Relaxed point defects in Ag2MgGeO4 (I-4)

Each is one defect in a periodic cell, named by the atoms that it adds and removes. Nearby atoms may have rearranged, and its site needn't be the most stable one. Unless it was free, the lattice is the bulk crystal's, which may come from another functional.

One O vacancy (Ag16Ge8Mg8O31), relaxed in r2SCAN:
63
Lattice="-10.1082 0 0 5.0541 5.0541 8.5989 0 20.2165 17.1978" pbc="T T T"
O -8.403 1.183 1.044
O -3.363 1.19 1.121
Ag -5.025 2.511 2.158
Mg -5.076 5.001 4.37
O -5.982 3.63 5.435
O -0.689 3.708 5.459
O -4.271 6.408 5.472
Ag -2.484 5.01 6.374
Ag 2.548 5.048 6.56
O -1.157 6.814 7.393
O -8.883 8.467 7.417
O -3.874 8.457 7.435
O -6.222 6.791 7.511
Ag 0 5.081 8.43
Mg -2.512 7.61 8.543
Mg -7.585 7.622 8.615
Ag -5.039 10.127 8.676
O -1.645 8.897 9.727
O -3.233 11.266 9.711
O -6.754 8.927 9.797
O -8.402 11.269 9.823
Ag -5.02 7.572 10.739
Ge -2.464 10.066 10.753
Ge 2.535 10.091 10.833
Ag -0.017 12.638 10.818
O -3.632 9.231 11.778
O -6.378 10.935 11.816
O -1.308 10.897 11.779
O 1.374 9.258 11.856
Ag -2.477 12.677 12.827
Mg -4.973 10.121 12.897
Ag 2.483 12.646 12.925
O -4.158 11.493 14.014
O -5.821 13.854 13.991
O -0.9 13.858 14.082
Ge -5.001 12.672 15.005
Ag -7.585 15.184 14.968
Ag -2.917 15.396 14.952
Ge -0.031 12.68 15.058
Ge -0.059 17.656 15.061
O -6.124 16.841 15.919
O -8.938 18.461 16.047
O -1.212 16.813 16.096
O -3.848 18.5 16.155
Mg -7.48 17.672 17.116
Ag -5.046 15.225 17.208
Mg -2.507 17.667 17.289
O -6.717 19.061 18.295
O -1.705 19.036 18.417
Ag 0.046 17.6 19.248
Ge -7.58 20.239 19.273
Ge -2.562 20.246 19.366
O 1.331 19.383 20.246
O -3.755 19.445 20.382
O -6.526 21.119 20.39
O -1.381 21.09 20.373
Mg -0.015 20.168 21.361
Mg 4.958 20.242 21.5
Ag 2.091 22.458 21.717
Ag -2.48 22.766 21.708
O -4.28 21.558 22.625
Ge 0.229 22.673 23.552
Ag 5.021 25.22 25.745
